Relaxed structures from a DFT study of Cu substituting for Ru at the coincidence interface of RuAl(110) with Si-terminated 3C-SiC(111)

They can include metastable forms and reference structures, such as a clean host or a free molecule. Learned potentials proposed many of the starting structures, and made any amorphous part.

A periodic cell (Al78C80CuRu77Si80), relaxed in r2SCAN with the first 66 atoms held:
316
Lattice="-8.9482 8.4365 0 -5.9655 -12.6547 0 -0.5415 -0.1772 22.9711" pbc="T T T"
Si -8.289 -10.577 20.204
Si -5.266 -9.76 20.234
Si -10.53 -8.459 20.198
Si -4.512 -6.818 20.2
Si -12.781 -6.377 20.186
Si -9.772 -5.571 20.23
Si -6.78 -4.674 20.187
Si -14.988 -4.277 20.176
Si -3.815 -3.89 20.176
Si -11.979 -3.455 20.225
Si -9.026 -2.583 20.207
Si -6.049 -1.75 20.206
Si -3.044 -0.958 20.249
Si -11.249 -0.465 20.199
Si -8.294 0.38 20.213
Si -5.274 1.254 20.211
Si -10.504 2.497 20.154
Si -7.533 3.328 20.23
Si -9.776 5.386 20.202
Si -7.515 -7.658 20.253
C -7.003 -9.369 20.807
C -9.242 -7.257 20.842
C -3.278 -5.556 20.793
C -11.516 -5.171 20.834
C -8.513 -4.281 20.769
C -5.529 -3.414 20.829
C -2.553 -2.675 20.818
C -10.742 -2.168 20.755
C -12.961 -0.067 20.777
C -10.011 0.809 20.804
C -7.011 1.589 20.839
C -9.258 3.713 20.79
C -6.299 4.602 20.774
C -8.579 6.693 20.828
C -6.235 -6.356 20.936
C -13.73 -3.068 20.883
C -7.768 -1.312 20.882
C -4.812 -0.457 20.858
C -1.851 0.372 20.894
C -4.04 2.533 20.858
Ru -6.372 -0.106 22.499
Ru -6.388 -4.475 22.636
Ru -15.377 -4.432 22.608
Ru -3.488 -0.151 22.619
Ru -9.481 -8.559 22.699
Ru -6.478 -8.618 22.744
Ru -3.326 -4.41 22.695
Ru -9.369 -4.341 22.678
Ru -9.439 -0.077 22.74
Al -11.008 1.851 22.734
Al -10.937 -6.439 22.801
Ru -12.351 -4.352 22.76
Al -4.968 -2.362 22.795
Al -2.024 -2.256 22.817
Al -10.909 -2.214 22.808
Al -7.884 -2.237 22.832
Al -7.847 1.945 22.787
Ru -6.439 4.141 22.818
Al -7.944 6.161 22.79
Al -7.885 -10.7 22.891
Al -7.975 -6.51 22.857
Al -4.991 -6.472 22.894
Al -13.923 -2.303 22.874
Ru -12.575 -0.149 22.872
Al -4.851 2.02 22.853
Ru -9.382 3.953 22.886
Al -7.366 -4.181 1.834
Al -4.384 -4.199 1.837
Ru -5.877 -2.081 1.837
Ru -8.896 2.182 1.824
Ru -8.882 6.327 1.837
Ru -5.902 -10.542 1.914
Al -10.314 -8.408 1.905
Al -7.412 -8.406 1.863
Ru -11.856 -6.3 1.897
Ru -8.893 -6.267 1.889
Ru -5.913 -6.299 1.933
Al -13.355 -4.199 1.901
Al -10.396 -4.168 1.913
Ru -11.868 -2.057 1.888
Ru -8.865 -2.087 1.861
Ru -2.929 -2.057 1.865
Al -10.324 0.021 1.906
Al -7.372 0.029 1.861
Al -4.415 0.023 1.856
Al -1.396 0.006 1.891
Ru -11.86 2.109 1.903
Ru -5.874 2.131 1.858
Ru -2.892 2.102 1.909
Al -4.468 -8.416 1.979
Al -10.449 4.26 1.954
Al -7.354 4.252 1.982
Ru -8.858 -8.415 3.994
Ru -5.904 -8.419 4.007
Al -10.364 -6.301 4.012
Al -7.391 -6.296 4.023
Al -4.397 -6.305 4.038
Ru -14.84 -4.202 3.997
Ru -11.868 -4.191 3.997
Ru -8.866 -4.184 3.974
Ru -5.879 -4.183 3.962
Ru -2.935 -4.19 4.005
Al -13.347 -2.081 4.034
Al -10.37 -2.074 3.994
Al -7.375 -2.074 3.983
Al -4.388 -2.07 4
Al -1.421 -2.084 4
Ru -11.851 0.037 4.016
Ru -8.869 0.043 3.98
Ru -5.889 0.029 3.963
Ru -2.9 0.027 3.996
Al -10.361 2.143 4.014
Al -7.402 2.141 3.988
Al -4.393 2.132 4.022
Ru -8.893 4.246 4.003
Ru -5.883 4.24 3.981
Al -7.399 6.347 3.998
Al -7.373 -10.531 4.052
Al -10.387 -8.413 6.032
Al -7.343 -8.419 6.066
Al -4.401 -8.398 6.113
Ru -11.869 -6.295 6.102
Ru -8.862 -6.333 6.139
Ru -5.892 -6.302 6.146
Al -13.359 -4.185 6.102
Al -10.358 -4.191 6.059
Al -7.377 -4.191 6.056
Al -4.39 -4.192 6.111
Ru -11.85 -2.065 6.144
Ru -8.886 -2.073 6.09
Ru -5.874 -2.088 6.098
Ru -2.885 -2.083 6.149
Al -10.365 0.043 6.108
Al -7.383 0.034 6.077
Al -4.388 0.027 6.075
Al -1.408 0.032 6.117
Ru -5.904 2.138 6.102
Ru -8.884 2.156 6.146
Al -7.384 4.247 6.073
Al -10.369 4.25 6.121
Ru -8.878 6.349 6.146
Ru -5.872 -10.513 6.165
Ru -11.846 2.156 6.151
Ru -2.901 2.157 6.181
Cu -8.857 -8.419 8.131
Ru -8.875 -4.2 8.142
Al -7.403 -2.08 8.128
Al -7.33 -10.577 8.23
Al -10.372 -6.261 8.165
Ru -14.824 -4.24 8.244
Ru -11.835 -4.173 8.169
Ru -5.904 -4.21 8.188
Al -4.366 -2.116 8.238
Al -10.37 -2.037 8.238
Ru -5.866 -0.01 8.158
Ru -2.911 -0.019 8.243
Ru -11.876 0.098 8.249
Ru -8.872 0.06 8.201
Al -7.357 2.139 8.244
Al -4.464 2.083 8.161
Ru -8.836 4.273 8.242
Ru -5.858 4.266 8.159
Ru -5.932 -8.367 8.25
Al -7.368 -6.272 8.267
Al -4.409 -6.282 8.291
Ru -2.881 -4.182 8.274
Al -13.312 -2.059 8.28
Al -1.4 -2.092 8.338
Al -10.348 2.16 8.319
Al -7.361 6.372 8.285
Al -10.377 -8.443 10.138
Al -7.381 -8.497 10.228
Al -7.483 -4.187 10.173
Al -4.493 -4.192 10.157
Al -13.225 -4.121 10.193
Al -10.296 -4.092 10.184
Al -10.384 0.085 10.235
Al -7.28 0.057 10.193
Al -10.243 4.216 10.228
Al -7.327 4.273 10.205
Al -4.417 -8.433 10.28
Ru -5.96 -2.088 10.251
Ru -8.815 -2.049 10.3
Al -4.421 -0.057 10.279
Al -1.462 0.042 10.255
Ru -2.897 2.151 10.262
Ru -5.859 -10.54 10.357
Ru -11.776 -6.31 10.364
Ru -8.992 -6.34 10.353
Ru -5.767 2.117 10.352
Ru -11.791 -2.05 10.455
Ru -8.772 2.088 10.534
Ru -11.958 2.219 10.638
Ru -6.057 -6.278 10.788
Ru -2.882 -2.286 10.849
Ru -8.796 6.536 10.783
Si -10.407 2.402 12.529
Si -8.338 -10.536 12.575
Si -5.375 -9.77 12.582
Si -4.517 -6.828 12.601
Si -12.749 -6.395 12.559
Si -9.759 -5.536 12.565
Si -15.019 -4.198 12.624
Si -3.859 -3.784 12.647
Si -12.007 -3.301 12.613
Si -9.053 -2.548 12.622
Si -6.08 -1.658 12.573
Si -11.327 -0.587 12.634
Si -5.376 1.324 12.627
Si -7.621 3.241 12.617
Si -10.6 -8.508 12.68
Si -7.61 -7.579 12.656
Si -6.791 -4.635 12.669
Si -3.132 -0.781 12.705
Si -8.347 0.475 12.656
Si -9.818 5.43 12.664
C -3.288 -5.511 13.131
C -6.297 -6.357 13.199
C -11.518 -5.071 13.183
C -2.595 -2.524 13.213
C -8.537 6.717 13.175
C -7.089 -9.281 13.273
C -9.336 -7.222 13.294
C -8.535 -4.255 13.269
C -5.564 -3.374 13.284
C -13.762 -2.991 13.303
C -7.804 -1.258 13.265
C -4.854 -0.391 13.288
C -13.051 -0.077 13.27
C -1.838 0.426 13.276
C -10.089 0.737 13.308
C -4.084 2.503 13.349
C -9.329 3.756 13.297
C -6.369 4.57 13.267
C -10.741 -2.177 13.404
C -7.078 1.643 13.393
Si -3.306 -5.542 15.103
Si -11.525 -5.098 15.119
Si -8.548 6.702 15.133
Si -7.071 -9.301 15.163
Si -9.304 -7.216 15.183
Si -6.294 -6.374 15.152
Si -8.543 -4.255 15.16
Si -5.567 -3.397 15.163
Si -13.769 -2.99 15.173
Si -2.603 -2.551 15.16
Si -10.769 -2.16 15.229
Si -7.805 -1.283 15.164
Si -4.836 -0.421 15.175
Si -13.032 -0.061 15.157
Si -1.839 0.408 15.169
Si -10.053 0.774 15.177
Si -7.063 1.653 15.224
Si -4.074 2.502 15.208
Si -9.31 3.75 15.168
Si -6.332 4.588 15.159
C -5.044 -5.11 15.733
C -11.05 4.182 15.748
C -6.556 -10.997 15.793
C -8.787 -8.892 15.829
C -5.807 -8.058 15.789
C -11.044 -6.79 15.772
C -8.03 -5.955 15.774
C -13.27 -4.697 15.757
C -10.274 -3.866 15.814
C -7.294 -2.989 15.787
C -4.32 -2.13 15.781
C -12.519 -1.741 15.811
C -1.336 -1.307 15.757
C -9.525 -0.893 15.829
C -6.555 -0.039 15.833
C -3.565 0.804 15.821
C -11.788 1.216 15.767
C -8.814 2.06 15.804
C -5.812 2.918 15.826
C -8.063 5.016 15.777
Si -6.55 -10.999 17.682
Si -8.782 -8.889 17.711
Si -5.796 -8.067 17.695
Si -11.034 -6.794 17.674
Si -8.029 -5.96 17.685
Si -5.046 -5.119 17.65
Si -13.263 -4.692 17.663
Si -10.273 -3.858 17.702
Si -7.291 -2.994 17.679
Si -4.314 -2.15 17.683
Si -12.508 -1.739 17.694
Si -1.334 -1.321 17.678
Si -9.524 -0.888 17.696
Si -6.548 -0.036 17.709
Si -3.563 0.803 17.705
Si -11.773 1.209 17.664
Si -8.79 2.056 17.684
Si -5.802 2.922 17.697
Si -11.038 4.169 17.659
Si -8.05 5.004 17.678
C -8.279 -10.595 18.323
C -5.289 -9.769 18.32
C -10.519 -8.473 18.303
C -7.514 -7.634 18.339
C -4.553 -6.799 18.3
C -12.778 -6.379 18.292
C -9.77 -5.553 18.319
C -6.773 -4.697 18.285
C -15.007 -4.266 18.288
C -3.818 -3.848 18.276
C -12.018 -3.444 18.311
C -9.011 -2.584 18.313
C -6.041 -1.734 18.319
C -3.066 -0.9 18.335
C -11.258 -0.472 18.291
C -8.28 0.369 18.324
C -5.289 1.23 18.327
C -10.529 2.475 18.272
C -7.538 3.31 18.314
C -9.784 5.423 18.289

A periodic cell (Al78C80CuRu77Si80), relaxed in r2SCAN with the first 66 atoms held:
316
Lattice="-8.9482 8.4365 0 -5.9655 -12.6547 0 -0.5415 -0.1772 22.9711" pbc="T T T"
Si -8.289 -10.577 20.204
Si -5.266 -9.76 20.234
Si -10.53 -8.459 20.198
Si -4.512 -6.818 20.2
Si -12.781 -6.377 20.186
Si -9.772 -5.571 20.23
Si -6.78 -4.674 20.187
Si -14.988 -4.277 20.176
Si -3.815 -3.89 20.176
Si -11.979 -3.455 20.225
Si -9.026 -2.583 20.207
Si -6.049 -1.75 20.206
Si -3.044 -0.958 20.249
Si -11.249 -0.465 20.199
Si -8.294 0.38 20.213
Si -5.274 1.254 20.211
Si -10.504 2.497 20.154
Si -7.533 3.328 20.23
Si -9.776 5.386 20.202
Si -7.515 -7.658 20.253
C -7.003 -9.369 20.807
C -9.242 -7.257 20.842
C -3.278 -5.556 20.793
C -11.516 -5.171 20.834
C -8.513 -4.281 20.769
C -5.529 -3.414 20.829
C -2.553 -2.675 20.818
C -10.742 -2.168 20.755
C -12.961 -0.067 20.777
C -10.011 0.809 20.804
C -7.011 1.589 20.839
C -9.258 3.713 20.79
C -6.299 4.602 20.774
C -8.579 6.693 20.828
C -6.235 -6.356 20.936
C -13.73 -3.068 20.883
C -7.768 -1.312 20.882
C -4.812 -0.457 20.858
C -1.851 0.372 20.894
C -4.04 2.533 20.858
Ru -6.372 -0.106 22.499
Ru -6.388 -4.475 22.636
Ru -15.377 -4.432 22.608
Ru -3.488 -0.151 22.619
Ru -9.481 -8.559 22.699
Ru -6.478 -8.618 22.744
Ru -3.326 -4.41 22.695
Ru -9.369 -4.341 22.678
Ru -9.439 -0.077 22.74
Al -11.008 1.851 22.734
Al -10.937 -6.439 22.801
Ru -12.351 -4.352 22.76
Al -4.968 -2.362 22.795
Al -2.024 -2.256 22.817
Al -10.909 -2.214 22.808
Al -7.884 -2.237 22.832
Al -7.847 1.945 22.787
Ru -6.439 4.141 22.818
Al -7.944 6.161 22.79
Al -7.885 -10.7 22.891
Al -7.975 -6.51 22.857
Al -4.991 -6.472 22.894
Al -13.923 -2.303 22.874
Ru -12.575 -0.149 22.872
Al -4.851 2.02 22.853
Ru -9.382 3.953 22.886
Al -7.369 -4.16 1.83
Al -4.39 -4.181 1.838
Ru -5.882 -2.059 1.83
Al -4.425 0.046 1.846
Ru -8.902 2.211 1.818
Ru -8.886 6.35 1.83
Ru -5.903 -10.517 1.909
Al -10.321 -8.384 1.903
Al -7.415 -8.385 1.862
Ru -11.858 -6.274 1.893
Ru -5.917 -6.277 1.932
Ru -8.896 -6.244 1.889
Al -13.357 -4.177 1.899
Al -10.405 -4.144 1.911
Ru -8.871 -2.061 1.856
Ru -11.873 -2.032 1.887
Ru -2.935 -2.036 1.857
Al -10.334 0.046 1.903
Al -1.396 0.027 1.884
Al -7.38 0.052 1.853
Ru -11.865 2.132 1.905
Ru -2.896 2.125 1.905
Ru -5.884 2.156 1.853
Al -4.474 -8.391 1.986
Al -10.455 4.284 1.955
Al -7.354 4.281 1.988
Ru -5.908 0.077 3.948
Al -7.37 -10.485 4.031
Ru -8.867 -8.369 3.987
Ru -5.923 -8.369 4.021
Al -10.377 -6.251 4.002
Al -4.404 -6.258 4.043
Al -7.394 -6.246 4.017
Ru -14.841 -4.155 3.988
Ru -11.879 -4.144 4.002
Ru -8.879 -4.135 3.967
Ru -5.892 -4.138 3.96
Ru -2.945 -4.145 4.006
Al -13.353 -2.029 4.034
Al -10.386 -2.025 3.989
Al -7.394 -2.027 3.967
Al -4.404 -2.025 3.985
Al -1.424 -2.039 3.985
Ru -11.862 0.085 4.02
Ru -8.882 0.092 3.971
Ru -2.911 0.071 3.973
Al -10.376 2.19 4.02
Al -7.418 2.191 3.986
Al -4.413 2.178 3.998
Ru -8.905 4.291 4.004
Ru -5.885 4.287 3.994
Al -7.403 6.39 3.982
Al -4.418 0.093 6.039
Al -10.382 -8.34 6.07
Al -7.374 -8.341 6.107
Al -4.411 -8.328 6.12
Ru -11.889 -6.222 6.095
Ru -8.877 -6.226 6.095
Al -13.371 -4.111 6.107
Al -10.373 -4.115 6.063
Al -7.398 -4.117 6.053
Al -4.406 -4.117 6.111
Ru -8.909 -1.999 6.081
Ru -5.91 -2.019 6.065
Ru -2.903 -2.011 6.108
Al -10.377 0.115 6.103
Al -7.404 0.108 6.07
Al -1.407 0.093 6.086
Ru -5.922 2.209 6.089
Ru -2.916 2.2 6.093
Al -10.395 4.324 6.129
Al -7.41 4.31 6.076
Ru -8.876 6.416 6.121
Ru -5.884 -10.448 6.157
Ru -5.896 -6.224 6.153
Ru -11.858 -1.991 6.153
Ru -11.865 2.221 6.179
Ru -8.907 2.227 6.15
Ru -8.89 -8.324 8.143
Al -10.375 -6.211 8.15
Ru -8.885 -4.106 8.146
Al -7.428 -1.986 8.095
Al -4.421 -2.005 8.121
Ru -5.876 0.11 8.142
Al -4.454 2.238 8.147
Al -7.397 -10.431 8.199
Ru -14.857 -4.131 8.243
Ru -11.848 -4.098 8.178
Ru -5.939 -4.141 8.19
Al -1.401 -1.983 8.234
Ru -2.933 0.098 8.164
Ru -8.895 0.152 8.2
Al -7.378 2.239 8.241
Ru -5.938 4.363 8.16
Ru -5.883 -8.279 8.255
Al -7.418 -6.233 8.257
Al -4.414 -6.18 8.335
Ru -2.931 -4.065 8.309
Al -13.311 -1.973 8.28
Al -10.364 -1.959 8.266
Ru -11.871 0.19 8.273
Al -10.377 2.272 8.346
Ru -8.886 4.358 8.253
Al -7.409 6.467 8.272
Al -10.406 -8.319 10.107
Al -7.449 -8.381 10.162
Al -7.476 -4.131 10.193
Al -13.276 -4.03 10.192
Al -10.299 -3.989 10.2
Al -4.577 -4.017 10.194
Ru -5.962 -1.958 10.19
Al -10.37 0.147 10.248
Al -4.436 0.132 10.234
Al -7.302 0.188 10.171
Al -1.483 0.178 10.224
Al -10.287 4.374 10.245
Al -7.367 4.367 10.215
Ru -5.879 -10.423 10.332
Al -4.412 -8.329 10.296
Ru -9.059 -6.195 10.338
Ru -8.758 -1.966 10.34
Cu -2.971 -1.897 10.342
Ru -2.926 2.224 10.29
Ru -11.856 -6.2 10.36
Ru -5.79 2.238 10.386
Ru -11.803 -1.964 10.465
Ru -8.801 2.172 10.528
Ru -3.074 -5.864 10.84
Ru -8.921 6.569 10.777
Ru -6.108 -6.28 10.868
Si -6.058 -1.724 12.547
Si -8.328 -10.604 12.591
Si -5.36 -9.809 12.582
Si -12.736 -6.428 12.566
Si -9.755 -5.55 12.565
Si -15.029 -4.256 12.635
Si -12 -3.33 12.611
Si -9.046 -2.577 12.64
Si -3.097 -0.928 12.614
Si -11.32 -0.626 12.636
Si -5.35 1.278 12.628
Si -10.377 2.385 12.571
Si -7.591 3.208 12.61
Si -10.575 -8.578 12.657
Si -7.592 -7.644 12.663
Si -4.528 -6.877 12.665
Si -6.798 -4.681 12.695
Si -3.802 -3.909 12.677
Si -8.327 0.415 12.662
Si -9.823 5.387 12.705
C -6.299 -6.405 13.223
C -3.272 -5.609 13.209
C -11.512 -5.098 13.189
C -4.819 -0.46 13.246
C -8.528 6.668 13.174
C -7.077 -9.341 13.28
C -9.323 -7.261 13.266
C -8.531 -4.281 13.288
C -5.536 -3.439 13.267
C -13.763 -3.039 13.289
C -2.594 -2.624 13.293
C -7.78 -1.309 13.268
C -13.043 -0.126 13.284
C -1.846 0.345 13.263
C -10.07 0.699 13.3
C -9.292 3.72 13.323
C -6.342 4.535 13.259
C -10.734 -2.209 13.409
C -7.061 1.595 13.38
C -4.068 2.451 13.363
Si -3.288 -5.587 15.14
Si -11.519 -5.124 15.121
Si -4.814 -0.468 15.15
Si -8.546 6.672 15.147
Si -7.063 -9.341 15.168
Si -9.297 -7.246 15.168
Si -6.291 -6.405 15.169
Si -8.536 -4.28 15.172
Si -5.545 -3.434 15.161
Si -13.767 -3.024 15.167
Si -2.592 -2.608 15.182
Si -10.761 -2.189 15.234
Si -7.787 -1.318 15.166
Si -13.023 -0.094 15.171
Si -1.84 0.359 15.16
Si -10.04 0.74 15.178
Si -7.049 1.616 15.219
Si -4.064 2.466 15.214
Si -9.292 3.715 15.188
Si -6.318 4.56 15.154
C -5.032 -5.145 15.745
C -6.554 -11.037 15.788
C -8.78 -8.92 15.826
C -5.802 -8.091 15.796
C -11.034 -6.815 15.767
C -8.028 -5.983 15.776
C -13.264 -4.725 15.76
C -10.269 -3.892 15.82
C -7.277 -3.021 15.788
C -4.313 -2.166 15.794
C -12.515 -1.775 15.812
C -1.33 -1.343 15.775
C -9.511 -0.925 15.828
C -6.534 -0.073 15.823
C -3.559 0.767 15.819
C -11.773 1.172 15.783
C -8.797 2.023 15.807
C -5.804 2.889 15.822
C -11.032 4.132 15.784
C -8.047 4.988 15.781
Si -6.547 -11.021 17.68
Si -8.778 -8.906 17.709
Si -5.792 -8.086 17.7
Si -11.028 -6.811 17.671
Si -8.027 -5.978 17.687
Si -5.04 -5.136 17.657
Si -13.259 -4.709 17.666
Si -10.269 -3.874 17.706
Si -7.281 -3.012 17.68
Si -4.311 -2.169 17.685
Si -12.505 -1.759 17.696
Si -1.328 -1.339 17.683
Si -9.516 -0.907 17.696
Si -6.538 -0.056 17.703
Si -3.558 0.78 17.702
Si -11.764 1.185 17.675
Si -8.781 2.034 17.688
Si -5.797 2.904 17.695
Si -11.028 4.143 17.673
Si -8.042 4.988 17.682
C -8.276 -10.611 18.321
C -5.287 -9.787 18.32
C -10.515 -8.488 18.301
C -7.51 -7.649 18.34
C -4.547 -6.816 18.303
C -12.772 -6.394 18.293
C -9.767 -5.568 18.32
C -6.77 -4.714 18.288
C -15.003 -4.281 18.293
C -3.812 -3.865 18.281
C -12.015 -3.46 18.314
C -9.004 -2.601 18.312
C -6.036 -1.749 18.323
C -3.063 -0.916 18.339
C -11.251 -0.494 18.294
C -8.271 0.35 18.323
C -5.284 1.214 18.326
C -10.52 2.452 18.281
C -7.532 3.294 18.315
C -9.777 5.406 18.295
